Relaxed point defects in PrAuTe2 (Pbcm)

Each is one defect in a periodic cell, named by the atoms that it adds and removes. Nearby atoms may have rearranged, and its site needn't be the most stable one. Unless it was free, the lattice is the bulk crystal's, which may come from another functional.

One Te vacancy (Au12Pr12Te23, charge +2), loosely relaxed in r2SCAN+rVV10:
47
Lattice="6.7687 -7.9681 0 6.7687 0 -8.488 6.7687 7.9681 8.488" pbc="T T T"
Te 9.284 -4.564 -6.415
Pr 12.339 -3.626 -6.38
Pr 7.93 0.348 -6.34
Au 10.03 -5.936 -4.265
Te 7.469 -2.069 -4.316
Te 12.917 -5.955 -4.193
Au 10.368 -1.991 -4.249
Te 14.137 -2.003 -4.231
Au 10.038 1.943 -4.232
Pr 5.651 -0.516 -2.293
Pr 8.074 3.672 -2.212
Te 11.077 4.602 -2.164
Pr 7.959 -4.363 -2.138
Pr 12.339 -0.363 -2.084
Te 9.213 0.547 -2.118
Te 2.662 0.565 -2.113
Te 16.043 0.591 -2.105
Te 11.029 -3.406 -2.046
Au 9.898 -5.964 0.013
Te 6.257 -5.944 0.025
Te 14.067 -2.121 -0.022
Au 3.422 -2 -0.048
Te 7.298 -1.927 -0.003
Au 10.125 -1.94 0.029
Au 9.927 1.99 -0.011
Te 12.87 1.988 -0.012
Au 16.923 1.979 -0.008
Au 10.134 5.941 -0.035
Te 14.104 5.978 -0.009
Te 4.273 -0.562 2.042
Te 9.42 -4.511 2.129
Te 11.065 -0.578 2.124
Pr 14.684 0.387 2.079
Te 9.186 3.407 2.112
Pr 12.337 4.349 2.086
Te 10.982 7.376 2.062
Pr 8.028 0.259 2.202
Pr 12.451 -3.492 2.313
Au 10.164 -1.946 4.249
Te 6.151 1.941 4.193
Au 10.04 1.993 4.218
Te 12.906 2.003 4.229
Au 10.354 5.923 4.207
Te 7.457 6.061 4.318
Pr 12.366 -0.312 6.406
Pr 7.903 3.6 6.385
Te 11.002 4.492 6.365

One Te vacancy (Au12Pr12Te23, charge -2), relaxed in r2SCAN+rVV10:
47
Lattice="6.7687 -7.9681 0 6.7687 0 -8.488 6.7687 7.9681 8.488" pbc="T T T"
Te 9.348 -4.615 -6.447
Pr 12.334 -3.524 -6.395
Pr 7.991 0.328 -6.278
Au 9.778 2.518 -4.624
Au 10.077 -6.064 -4.334
Te 12.971 -5.914 -4.308
Te 14.145 -1.971 -4.294
Au 10.279 -1.881 -4.344
Te 7.431 -2.096 -4.227
Te 11.145 -3.351 -2.289
Te 9.38 0.712 -2.328
Pr 5.655 -0.364 -2.194
Te 16.14 0.525 -2.157
Pr 8.009 3.623 -2.169
Te 9.399 -7.365 -2.118
Pr 12.392 -0.389 -2.094
Te 11.095 4.604 -2.035
Pr 8.194 -4.402 -1.921
Te 6.159 1.977 -0.123
Au 16.956 1.956 -0.067
Au 10.205 -2.346 -0.02
Te 7.347 -1.962 -0.02
Au 3.486 -1.853 -0.038
Au 10.148 1.825 -0.033
Au 10.135 5.974 0.041
Te 14.149 5.952 -0.007
Te 6.321 -5.981 0.103
Te 14.087 -2.057 0.051
Te 13.012 1.915 0.073
Au 9.318 -4.8 1.167
Te 4.279 -0.422 2.044
Pr 7.879 0.405 2.049
Pr 5.435 4.138 2.049
Te 10.853 -0.849 2.102
Te 9.357 3.306 2.067
Pr 12.383 4.323 2.115
Te 11.056 7.321 2.149
Pr 14.743 0.277 2.197
Au 10.11 -2.59 4.041
Au 10.145 1.885 4.172
Te 7.313 5.844 4.199
Te 6.131 1.945 4.267
Te 13 2.003 4.299
Au 10.171 6.02 4.311
Pr 12.442 -0.372 6.362
Pr 7.931 3.538 6.373
Te 10.97 4.557 6.399

One Te vacancy (Au12Pr12Te23, charge -1, atomic moments summing to 0.5 μB), relaxed in r2SCAN+rVV10:
47
Lattice="6.7687 -7.9681 0 6.7687 0 -8.488 6.7687 7.9681 8.488" pbc="T T T"
Te 9.349 -4.616 -6.446
Pr 12.334 -3.544 -6.394
Pr 7.976 0.292 -6.286
Au 9.804 2.352 -4.499
Au 10.084 -6.059 -4.322
Te 12.965 -5.933 -4.31
Te 14.125 -1.985 -4.288
Au 10.249 -1.923 -4.288
Te 7.41 -2.086 -4.239
Te 9.325 0.701 -2.319
Te 11.126 -3.403 -2.236
Pr 5.643 -0.35 -2.173
Te 16.161 0.532 -2.177
Te 9.372 -7.329 -2.094
Pr 12.373 -0.4 -2.09
Pr 7.948 3.629 -2.123
Te 11.07 4.603 -2.14
Pr 8.11 -4.384 -2.021
Au 10.161 1.919 -0.094
Te 6.121 1.971 -0.072
Au 16.977 1.961 -0.074
Au 10.221 -2.335 0.011
Te 7.382 -1.989 -0.017
Te 14.123 -2.016 0.026
Au 16.95 -1.961 -0.045
Au 3.485 -1.866 -0.033
Te 13.01 1.916 0.047
Te 14.152 5.928 -0.023
Te 6.352 -5.965 0.092
Au 9.308 -4.648 1.484
Te 9.332 3.331 2.038
Te 10.875 -0.837 2.117
Te 4.279 -0.485 2.087
Pr 7.888 0.393 2.06
Pr 5.589 4.215 2.069
Pr 12.373 4.321 2.089
Te 11.064 7.331 2.099
Pr 14.755 0.309 2.191
Au 10.023 -2.747 3.89
Au 10.109 1.905 4.143
Te 6.126 1.936 4.249
Te 7.365 5.89 4.222
Te 12.974 2 4.265
Au 10.235 6.02 4.277
Pr 12.466 -0.359 6.371
Pr 7.946 3.526 6.352
Te 10.989 4.571 6.391

One Pr vacancy (Au12Pr11Te24, charge -3), loosely relaxed in r2SCAN+rVV10:
47
Lattice="6.7687 -7.9681 0 6.7687 0 -8.488 6.7687 7.9681 8.488" pbc="T T T"
Te 9.273 -4.61 -6.374
Pr 12.361 -3.615 -6.41
Te 12.954 -5.987 -4.315
Au 10.062 2.153 -4.31
Au 10.143 -5.965 -4.223
Te 7.424 -2.015 -4.232
Au 10.291 -1.985 -4.249
Te 14.138 -1.987 -4.226
Pr 5.62 -0.334 -2.218
Te 9.295 0.635 -2.235
Pr 7.91 3.591 -2.169
Te 9.311 -7.359 -2.089
Pr 7.912 -4.387 -2.117
Te 11.003 -3.37 -2.079
Pr 12.343 -0.359 -2.113
Te 16.054 0.611 -2.071
Te 10.981 4.57 -2.087
Te 7.321 -1.966 -0.07
Au 10.174 -5.922 -0.001
Au 3.462 -1.976 -0.023
Au 10.172 -1.95 0.025
Te 14.074 -2.017 -0.003
Au 10.086 1.922 -0.045
Te 6.223 1.979 0.001
Te 12.963 1.985 0.024
Au 17.046 2.03 -0.014
Te 14.142 5.944 -0.01
Au 10.17 5.979 0.028
Te 6.297 -6.034 0.095
Te 9.282 -4.472 2.04
Pr 12.3 -3.64 2.104
Te 4.253 -0.613 2.103
Pr 7.902 0.31 2.101
Pr 14.705 0.342 2.122
Te 9.349 3.358 2.088
Pr 12.441 4.435 2.133
Te 10.987 7.392 2.118
Te 11.006 -0.576 2.153
Au 10.042 1.929 4.232
Te 6.153 1.984 4.227
Te 12.919 1.956 4.23
Te 7.344 5.959 4.247
Au 10.22 5.97 4.234
Au 10.22 -1.999 4.269
Te 10.982 4.541 6.346
Pr 7.918 3.637 6.4
Pr 12.387 -0.332 6.472

One Pr vacancy (Au12Pr11Te24, charge -2, atomic moments summing to 0.6 μB), loosely relaxed in r2SCAN+rVV10:
47
Lattice="6.7687 -7.9681 0 6.7687 0 -8.488 6.7687 7.9681 8.488" pbc="T T T"
Te 9.3 -4.617 -6.367
Pr 12.381 -3.622 -6.429
Te 12.966 -5.989 -4.328
Au 10.252 -1.969 -4.255
Au 10.058 2.158 -4.299
Au 10.159 -5.973 -4.219
Te 7.427 -2.042 -4.215
Te 14.128 -1.964 -4.246
Pr 5.659 -0.323 -2.219
Te 9.29 0.642 -2.224
Pr 7.896 3.608 -2.179
Te 9.336 -7.368 -2.091
Pr 7.891 -4.4 -2.087
Te 10.989 -3.368 -2.102
Pr 12.344 -0.349 -2.114
Te 16.065 0.6 -2.07
Te 10.976 4.561 -2.095
Au 10.157 -5.931 0.003
Au 3.422 -1.995 -0.027
Au 10.186 -1.957 0.019
Te 14.081 -2.015 -0.016
Te 7.332 -1.944 -0.049
Au 10.079 1.935 -0.038
Te 6.206 1.996 -0.002
Te 12.956 1.99 0.016
Au 17.05 2.023 -0.011
Au 10.188 5.97 0.024
Te 14.136 5.953 -0.02
Te 6.31 -6.066 0.116
Te 9.292 -4.471 2.046
Pr 12.327 -3.623 2.109
Te 4.137 -0.604 2.087
Te 11.017 -0.582 2.149
Pr 7.925 0.354 2.102
Pr 14.683 0.353 2.124
Te 9.348 3.372 2.095
Pr 12.438 4.429 2.13
Te 10.967 7.394 2.122
Au 10.033 1.929 4.232
Te 6.143 1.978 4.22
Te 12.919 1.973 4.249
Au 10.265 5.949 4.246
Au 10.214 -2.018 4.255
Te 7.372 5.964 4.256
Pr 7.921 3.622 6.396
Te 11.002 4.525 6.369
Pr 12.392 -0.348 6.45

One Au vacancy (Au11Pr12Te24, charge -1), relaxed in r2SCAN+rVV10:
47
Lattice="6.7687 -7.9681 0 6.7687 0 -8.488 6.7687 7.9681 8.488" pbc="T T T"
Te 9.36 -4.552 -6.387
Pr 7.974 0.352 -6.373
Pr 12.447 -3.606 -6.349
Au 10.051 -6.012 -4.266
Te 12.929 -5.99 -4.257
Te 7.375 -1.994 -4.252
Au 10.228 -1.985 -4.242
Te 14.151 -1.944 -4.208
Au 10.031 2.029 -4.228
Pr 7.976 -4.363 -2.159
Te 9.319 -7.291 -2.06
Te 11.043 -3.383 -2.118
Pr 12.357 -0.356 -2.095
Pr 5.566 -0.332 -2.103
Te 9.296 0.595 -2.099
Te 16.1 0.585 -2.118
Pr 7.911 3.592 -2.104
Te 11.003 4.549 -2.092
Te 6.254 -5.972 -0.009
Te 7.335 -2.01 -0.043
Au 10.182 -2.047 0.013
Te 14.099 -1.997 0.009
Au 16.955 -1.973 -0.008
Au 3.418 -1.943 -0.023
Te 6.082 2.014 -0.017
Au 10.166 1.979 0.006
Te 13.007 1.994 0.035
Au 16.902 1.988 -0.009
Te 14.109 5.957 -0.016
Te 9.315 -4.68 2.035
Pr 7.87 0.385 2.048
Pr 12.306 -3.646 2.092
Te 4.289 -0.62 2.103
Te 10.949 -0.608 2.118
Te 9.275 3.396 2.094
Pr 12.327 4.369 2.102
Te 11.03 7.382 2.103
Pr 14.736 0.351 2.158
Au 10.249 -2.078 4.226
Te 6.138 1.992 4.248
Au 10.043 1.997 4.222
Te 12.911 2.009 4.218
Te 7.358 5.922 4.216
Au 10.21 6.06 4.272
Pr 12.416 -0.371 6.337
Pr 7.953 3.594 6.362
Te 10.993 4.59 6.356

One interstitial Te atom (Au12Pr12Te25, charge -2), loosely relaxed in r2SCAN+rVV10:
49
Lattice="6.7687 -7.9681 0 6.7687 0 -8.488 6.7687 7.9681 8.488" pbc="T T T"
Te 9.334 -4.565 -6.371
Pr 7.994 0.271 -6.436
Pr 12.444 -3.708 -6.071
Au 10.226 1.311 -4.397
Te 12.952 -6.325 -4.278
Au 10.235 -1.464 -4.286
Au 10.016 -5.976 -4.219
Te 7.439 -2.07 -4.235
Te 14.141 -1.664 -4.175
Te 11.299 -3.462 -2.972
Pr 14.675 -4.247 -2.376
Te 9.226 -7.557 -2.245
Pr 8.102 -4.378 -2.112
Pr 5.613 -0.485 -2.075
Te 11.024 4.544 -2.067
Pr 12.314 -0.292 -2.016
Te 9.159 0.623 -2.012
Te 16.092 0.578 -2.033
Au 3.774 1.536 -0.265
Te 6.448 2.056 -0.085
Te 6.316 -5.951 0.029
Au 3.319 -2.101 -0.047
Te 14.026 -2.023 0.02
Au 9.867 -1.049 0.004
Au 16.952 1.995 0.033
Au 10.103 2.113 0.031
Au 10.136 5.906 0.037
Te 14.059 5.91 0.002
Te 10.214 -3.76 0.078
Te 7.141 -2.028 0.142
Te 12.973 2.033 0.076
Te 4.327 -0.476 1.851
Pr 14.695 0.362 2.143
Pr 7.98 0.461 2.136
Te 10.978 7.36 2.093
Te 9.294 3.449 2.215
Pr 12.335 4.355 2.182
Te 11.124 -0.53 2.324
Pr 5.593 4.318 2.252
Te 9.045 -4.543 3.013
Au 10.256 -2.093 4.261
Te 6.179 2.027 4.325
Au 10.068 1.969 4.296
Te 12.95 2.022 4.3
Au 10.325 5.941 4.26
Te 7.416 5.963 4.301
Pr 12.361 -0.371 6.399
Pr 8.001 3.586 6.422
Te 11.055 4.478 6.36

One interstitial Te atom (Au12Pr12Te25, charge -1, atomic moments summing to 0.5 μB), loosely relaxed in r2SCAN+rVV10:
49
Lattice="6.7687 -7.9681 0 6.7687 0 -8.488 6.7687 7.9681 8.488" pbc="T T T"
Te 9.319 -4.556 -6.368
Pr 7.987 0.275 -6.433
Pr 12.395 -3.658 -6.151
Au 10.222 1.355 -4.391
Te 12.965 -6.22 -4.299
Te 7.422 -2.052 -4.251
Au 10.017 -5.947 -4.209
Te 14.134 -1.749 -4.163
Au 10.214 -1.479 -4.246
Te 11.222 -3.442 -2.808
Pr 14.718 -4.273 -2.318
Te 9.213 -7.532 -2.249
Pr 8.009 -4.376 -2.129
Pr 5.609 -0.45 -2.133
Te 9.146 0.606 -2.052
Te 11.032 4.524 -2.057
Pr 12.325 -0.29 -2.013
Te 16.085 0.574 -2.039
Au 3.79 1.495 -0.26
Te 6.467 2.017 -0.052
Te 6.296 -5.947 0.034
Au 3.325 -2.083 -0.04
Te 14.045 -2.021 0.009
Au 10.125 2.042 0.036
Au 16.933 1.986 0.042
Au 10.159 5.924 0.029
Te 14.069 5.924 -0.009
Te 10.22 -3.771 0.054
Te 7.131 -1.988 0.103
Au 9.855 -1.022 0.054
Te 12.975 2.021 0.082
Te 4.337 -0.509 1.909
Te 10.988 7.371 2.099
Pr 7.97 0.434 2.194
Pr 14.704 0.364 2.154
Te 9.289 3.43 2.189
Pr 5.675 4.323 2.241
Pr 12.332 4.361 2.166
Te 11.136 -0.542 2.352
Te 9.14 -4.54 2.813
Au 10.257 -2.141 4.255
Te 6.178 2.022 4.337
Au 10.049 1.965 4.287
Te 12.932 2.016 4.286
Au 10.332 5.946 4.258
Te 7.429 5.964 4.311
Pr 12.354 -0.374 6.391
Pr 8.011 3.582 6.428
Te 11.061 4.494 6.367

One interstitial Pr atom (Au12Pr13Te24, charge +3), relaxed in r2SCAN+rVV10:
49
Lattice="6.7687 -7.9681 0 6.7687 0 -8.488 6.7687 7.9681 8.488" pbc="T T T"
Te 9.376 -4.406 -6.491
Pr 12.525 -3.819 -6.356
Pr 7.524 -0.065 -6.106
Au 9.969 -5.887 -4.455
Au 9.963 1.53 -4.498
Te 13.033 -5.987 -4.154
Te 7.265 -2.305 -4.156
Te 14.015 -1.963 -4.122
Au 9.813 -1.238 -3.99
Te 9.397 -7.508 -2.373
Pr 7.957 -4.462 -2.095
Pr 5.743 -0.539 -2.062
Te 16.028 0.55 -2.08
Pr 8.017 3.753 -2.058
Au 11.322 -5.479 -2.03
Te 10.783 -2.894 -2.004
Pr 12.361 -0.191 -2.011
Te 9.121 0.718 -1.975
Te 11.045 4.488 -2.017
Au 3.142 -1.817 -0.001
Au 16.768 1.965 0.012
Au 10.114 5.915 0.042
Te 13.976 5.918 -0.037
Te 6.468 -6.15 0.068
Te 7.349 -2.076 0.101
Te 14.056 -1.936 0.062
Te 13.008 2.004 0.11
Te 6.275 2.085 0.112
Au 10.262 1.913 0.167
Au 10.143 -1.897 0.354
Pr 3.331 1.375 0.544
Pr 12.17 4.256 2.116
Te 4.422 -0.934 2.204
Pr 14.696 0.371 2.219
Te 9.161 3.363 2.155
Te 10.964 7.304 2.187
Pr 12.407 -3.477 2.289
Pr 7.931 0.294 2.256
Te 9.288 -4.405 2.426
Te 11.01 -0.517 2.398
Te 6.069 2.018 4.269
Au 9.997 2.018 4.301
Te 12.868 1.996 4.3
Te 7.445 5.985 4.342
Au 10.144 -2.087 4.383
Au 10.365 5.888 4.373
Pr 12.273 -0.418 6.32
Pr 7.935 3.573 6.373
Te 11.005 4.527 6.575

One interstitial Au atom (Au13Pr12Te24, charge +3), loosely relaxed in r2SCAN+rVV10:
49
Lattice="6.7687 -7.9681 0 6.7687 0 -8.488 6.7687 7.9681 8.488" pbc="T T T"
Te 9.122 -4.535 -6.542
Pr 12.079 -3.515 -6.401
Pr 7.717 0.248 -6.241
Au 14.74 -4.629 -5.078
Au 10.244 1.952 -4.49
Au 9.753 -5.94 -4.392
Te 14.163 -2.015 -4.288
Au 10.16 -1.943 -4.298
Te 12.639 -5.991 -4.183
Te 7.343 -2.11 -4.166
Te 9.289 -7.505 -2.304
Te 9.297 0.605 -2.294
Te 10.962 -3.38 -2.187
Te 15.968 0.564 -2.158
Te 10.998 4.498 -2.165
Pr 12.357 -0.411 -2.075
Pr 7.911 -4.483 -2.042
Pr 5.654 -0.464 -2.014
Pr 7.874 3.637 -1.958
Au 3.456 1.782 -0.279
Au 3.315 -1.95 -0.082
Au 10.163 -1.935 -0.063
Au 9.959 2 -0.112
Au 16.9 1.985 -0.08
Te 14.186 -1.933 -0.023
Te 12.839 1.959 0
Au 10.314 5.953 -0.046
Te 14.024 6.009 -0.03
Te 6.184 -5.981 0.114
Te 7.334 -2.076 0.069
Te 6.199 1.978 0.068
Te 9.871 -4.459 1.642
Te 4.082 -0.513 2.038
Te 11.088 -0.632 2.099
Pr 8.003 0.306 2.085
Pr 14.564 0.394 2.142
Te 9.3 3.397 2.061
Pr 12.364 4.345 2.1
Te 10.916 7.389 2.113
Pr 5.989 4.421 2.247
Au 10.326 -2.059 4.197
Te 6.192 1.875 4.235
Au 9.981 1.891 4.16
Te 12.821 2.026 4.28
Au 10.444 5.9 4.262
Te 7.51 6.029 4.37
Pr 12.306 -0.333 6.373
Pr 7.854 3.582 6.446
Te 10.955 4.459 6.429

One interstitial Au atom (Au13Pr12Te24, charge +1), loosely relaxed in r2SCAN+rVV10:
49
Lattice="6.7687 -7.9681 0 6.7687 0 -8.488 6.7687 7.9681 8.488" pbc="T T T"
Te 9.147 -4.502 -6.514
Pr 12.15 -3.551 -6.391
Pr 7.849 0.248 -6.302
Au 14.72 -4.779 -5.08
Au 9.73 -5.942 -4.376
Au 10.326 2.002 -4.355
Au 10.186 -1.958 -4.274
Te 14.156 -2.018 -4.257
Te 12.605 -6.037 -4.19
Te 7.34 -2.057 -4.19
Te 9.233 -7.501 -2.293
Te 9.271 0.625 -2.26
Te 10.975 -3.39 -2.166
Te 10.986 4.524 -2.163
Pr 7.917 -4.435 -2.06
Pr 12.342 -0.381 -2.107
Te 16.017 0.565 -2.131
Pr 5.599 -0.446 -2.025
Pr 7.884 3.608 -1.977
Au 3.366 1.75 -0.217
Au 3.314 -1.95 -0.056
Au 10.183 -1.908 -0.08
Au 10.042 1.984 -0.093
Au 10.229 5.976 -0.059
Te 7.324 -2.054 0.019
Te 14.129 -1.959 -0.023
Te 6.201 1.942 0.047
Te 12.894 1.982 -0.006
Au 16.881 1.99 -0.04
Te 14.026 6.003 -0.039
Te 6.192 -5.987 0.097
Te 9.789 -4.443 1.657
Te 11.076 -0.616 2.095
Te 4.167 -0.548 2.067
Pr 8 0.283 2.069
Pr 14.595 0.375 2.125
Te 9.286 3.371 2.067
Pr 12.335 4.378 2.104
Te 10.939 7.371 2.087
Pr 5.915 4.367 2.203
Au 10.295 -2.055 4.177
Te 6.261 1.915 4.235
Au 10.01 1.913 4.191
Au 10.333 5.926 4.239
Te 12.844 2.029 4.254
Te 7.446 6.001 4.327
Pr 12.31 -0.32 6.371
Pr 7.911 3.593 6.428
Te 10.98 4.512 6.4

One interstitial Au atom (Au13Pr12Te24, charge +2, atomic moments summing to 0.7 μB), loosely relaxed in r2SCAN+rVV10:
49
Lattice="6.7687 -7.9681 0 6.7687 0 -8.488 6.7687 7.9681 8.488" pbc="T T T"
Te 9.134 -4.518 -6.523
Pr 12.108 -3.531 -6.401
Pr 7.774 0.244 -6.271
Au 14.717 -4.693 -5.078
Au 9.746 -5.939 -4.379
Au 10.278 1.983 -4.42
Te 14.162 -2.021 -4.28
Au 10.173 -1.948 -4.283
Te 12.628 -6.023 -4.187
Te 7.344 -2.088 -4.174
Te 9.259 -7.507 -2.299
Te 9.282 0.618 -2.275
Te 10.969 -3.39 -2.179
Te 10.989 4.514 -2.167
Pr 7.911 -4.464 -2.055
Pr 12.35 -0.394 -2.096
Te 15.999 0.564 -2.144
Pr 5.629 -0.463 -2.024
Pr 7.881 3.621 -1.967
Au 3.405 1.759 -0.245
Au 3.317 -1.95 -0.068
Au 10.191 -1.937 -0.064
Au 10 1.99 -0.099
Au 16.889 1.987 -0.055
Au 10.269 5.96 -0.051
Te 14.155 -1.951 -0.025
Te 12.866 1.977 -0.009
Te 14.029 6.001 -0.034
Te 6.185 -5.98 0.102
Te 7.342 -2.073 0.051
Te 6.194 1.958 0.055
Te 9.838 -4.466 1.662
Te 11.082 -0.619 2.094
Te 4.123 -0.53 2.054
Pr 8.004 0.299 2.075
Pr 14.58 0.389 2.13
Te 9.291 3.388 2.062
Pr 12.347 4.361 2.103
Te 10.931 7.378 2.099
Pr 5.957 4.405 2.22
Au 10.313 -2.04 4.19
Te 6.225 1.901 4.228
Au 9.989 1.918 4.182
Te 12.83 2.026 4.264
Au 10.383 5.914 4.25
Te 7.472 6.018 4.348
Pr 12.308 -0.327 6.375
Pr 7.884 3.585 6.43
Te 10.972 4.488 6.414

Te in place of one Pr atom (Au12Pr11Te25, charge +1), loosely relaxed in r2SCAN+rVV10:
48
Lattice="6.7687 -7.9681 0 6.7687 0 -8.488 6.7687 7.9681 8.488" pbc="T T T"
Te 9.271 -4.55 -6.385
Pr 12.331 -3.376 -6.422
Te 7.408 0.616 -6.298
Au 9.851 -6.072 -4.284
Te 7.412 -1.908 -4.296
Au 10.268 -1.876 -4.328
Te 12.812 -5.86 -4.247
Te 14.199 -1.979 -4.227
Au 10.256 2.491 -4.182
Pr 7.938 -4.326 -2.265
Te 11.094 -3.437 -2.33
Te 9.339 0.713 -2.276
Pr 5.631 -0.418 -2.107
Pr 12.391 -0.377 -2.113
Te 16.059 0.519 -2.109
Pr 8.03 3.665 -2.091
Te 9.353 -7.298 -1.97
Te 11.15 4.587 -2.037
Au 10.247 -5.478 -0.123
Te 7.456 -2.005 -0.104
Te 6.239 1.985 -0.07
Te 6.126 -5.903 0.008
Au 10.319 -2.397 0.007
Te 14.108 -2.022 0.01
Au 16.89 -1.991 0.013
Au 3.482 -1.917 -0.037
Au 10.045 1.887 -0.001
Te 12.917 1.94 0.045
Au 16.786 1.944 0.015
Te 14.123 6.02 0.005
Te 4.278 -0.459 2.045
Te 8.966 -4.824 2.09
Te 10.953 -0.86 2.081
Pr 7.914 0.316 2.062
Pr 14.63 0.327 2.132
Te 9.31 3.341 2.109
Pr 5.738 4.223 2.137
Pr 12.424 4.366 2.103
Te 10.955 7.339 2.151
Au 10.232 -2.434 4.122
Au 10.01 1.927 4.25
Te 12.851 1.952 4.232
Te 6.214 1.944 4.275
Au 10.214 5.887 4.258
Te 7.425 5.959 4.286
Pr 12.376 -0.383 6.384
Te 11.032 4.506 6.404
Pr 7.919 3.603 6.469

Te in place of one Pr atom (Au12Pr11Te25, charge +3), loosely relaxed in r2SCAN+rVV10:
48
Lattice="6.7687 -7.9681 0 6.7687 0 -8.488 6.7687 7.9681 8.488" pbc="T T T"
Te 9.219 -4.531 -6.381
Pr 12.272 -3.44 -6.348
Te 7.5 0.685 -6.296
Au 9.821 -6.014 -4.266
Te 14.189 -1.977 -4.285
Au 10.229 -1.913 -4.306
Te 12.762 -5.925 -4.23
Te 7.385 -1.924 -4.206
Au 10.262 2.321 -4.202
Pr 7.861 -4.368 -2.172
Te 10.981 -3.424 -2.248
Te 9.352 0.665 -2.229
Pr 7.991 3.631 -2.156
Pr 12.431 -0.401 -2.137
Te 16.095 0.5 -2.117
Te 11.107 4.532 -2.119
Te 9.349 -7.337 -2.008
Pr 5.641 -0.408 -2.016
Au 10.281 -5.716 -0.055
Te 14.121 6.002 -0.052
Te 6.074 -5.941 0.048
Au 10.246 -2.115 -0.048
Au 3.421 -2 -0.028
Te 7.397 -2.017 0.026
Te 14.171 -2.043 -0.035
Au 10.062 1.948 -0.008
Te 6.267 1.995 -0.007
Te 12.913 1.957 -0.023
Au 16.697 1.976 0
Au 10.257 5.948 -0.011
Te 3.85 -0.44 2.031
Te 9.035 -4.798 2.101
Te 11.066 -0.774 2.082
Pr 8.049 0.349 2.063
Pr 14.618 0.329 2.073
Te 9.388 3.407 2.118
Pr 5.766 4.286 2.141
Pr 12.516 4.364 2.104
Te 10.955 7.379 2.115
Au 10.247 -2.197 4.176
Te 6.227 1.903 4.19
Te 12.872 1.946 4.225
Au 10.384 5.884 4.246
Au 10.025 1.952 4.255
Te 7.527 5.98 4.253
Pr 12.417 -0.411 6.33
Pr 7.882 3.584 6.379
Te 11.028 4.468 6.427

Te in place of one Pr atom (Au12Pr11Te25, charge -1), loosely relaxed in r2SCAN+rVV10:
48
Lattice="6.7687 -7.9681 0 6.7687 0 -8.488 6.7687 7.9681 8.488" pbc="T T T"
Te 9.317 -4.628 -6.362
Pr 12.382 -3.439 -6.411
Te 7.392 0.367 -6.257
Au 9.989 -6.112 -4.258
Te 12.905 -5.931 -4.303
Te 7.416 -2.006 -4.277
Au 10.375 -1.921 -4.316
Au 10.117 2.235 -4.315
Te 14.194 -1.957 -4.222
Te 9.316 0.658 -2.284
Pr 7.967 -4.383 -2.169
Te 11.005 -3.387 -2.19
Pr 5.603 -0.398 -2.165
Pr 12.362 -0.325 -2.159
Te 16.052 0.592 -2.083
Pr 8.026 3.639 -2.148
Te 11.077 4.584 -2.117
Te 9.318 -7.398 -2.028
Te 7.399 -1.982 -0.127
Au 10.088 1.904 -0.058
Te 6.234 1.992 -0.087
Au 10.156 -5.814 -0.025
Au 3.506 -1.969 -0.015
Te 14.032 -2.021 -0.046
Au 10.259 -1.949 -0.045
Te 12.953 2.023 -0.006
Au 10.073 5.848 -0.007
Te 14.12 5.98 0.038
Te 6.279 -5.989 0.124
Au 16.989 1.892 0.053
Te 9.326 -4.358 2.044
Te 4.31 -0.509 2.048
Pr 12.34 -3.654 2.086
Te 11.041 -0.578 2.103
Pr 7.907 0.331 2.051
Pr 14.571 0.318 2.109
Te 9.289 3.325 2.068
Pr 12.35 4.367 2.132
Te 10.749 7.233 2.168
Au 10.264 -1.997 4.236
Te 6.195 1.993 4.213
Au 10.03 1.97 4.247
Te 12.892 1.97 4.279
Au 10.141 5.749 4.302
Te 7.323 5.954 4.285
Pr 12.354 -0.392 6.445
Pr 7.942 3.622 6.398
Te 11.049 4.461 6.439

Te in place of one Pr atom (Au12Pr11Te25, charge -3), loosely relaxed in r2SCAN+rVV10:
48
Lattice="6.7687 -7.9681 0 6.7687 0 -8.488 6.7687 7.9681 8.488" pbc="T T T"
Te 7.357 0.352 -7.602
Te 9.367 -4.731 -6.189
Pr 12.418 -3.429 -6.241
Te 12.908 -5.901 -4.252
Te 7.387 -1.922 -4.282
Au 9.978 2.231 -4.279
Au 10.082 -6.44 -4.23
Au 10.235 -1.993 -4.22
Te 14.202 -1.911 -4.154
Pr 7.99 -4.261 -2.302
Pr 5.581 -0.257 -2.196
Te 9.3 0.664 -2.202
Pr 7.937 3.613 -2.152
Te 11.031 -3.386 -2.084
Pr 12.314 -0.383 -2.081
Te 16.224 0.491 -2.12
Te 11.039 4.515 -2.078
Te 9.172 -7.343 -1.87
Te 5.983 -5.437 -0.168
Te 7.341 -1.897 -0.089
Te 14.063 -2.052 0.012
Au 3.636 -2.026 0.024
Au 16.87 -2.012 -0.026
Au 10.179 -1.937 0.012
Te 12.977 1.88 0.038
Au 16.692 1.928 0.047
Te 6.239 2.012 0.018
Au 10.11 1.961 -0.01
Te 14.265 5.414 0.041
Au 10.247 -5.854 0.119
Te 11.134 7.299 2.002
Te 9.237 -4.365 2.08
Pr 12.274 -3.641 2.128
Te 4.22 -0.575 2.14
Pr 7.945 0.343 2.09
Te 9.328 3.402 2.113
Te 11.019 -0.584 2.165
Pr 14.722 0.26 2.168
Pr 12.421 4.279 2.247
Au 10.289 -2.122 4.238
Te 6.084 1.897 4.184
Au 10.075 1.968 4.22
Te 12.952 1.865 4.3
Te 7.321 5.875 4.297
Au 10.103 6.495 4.347
Te 10.924 4.686 6.209
Pr 7.941 3.404 6.253
Pr 12.63 -0.434 6.727
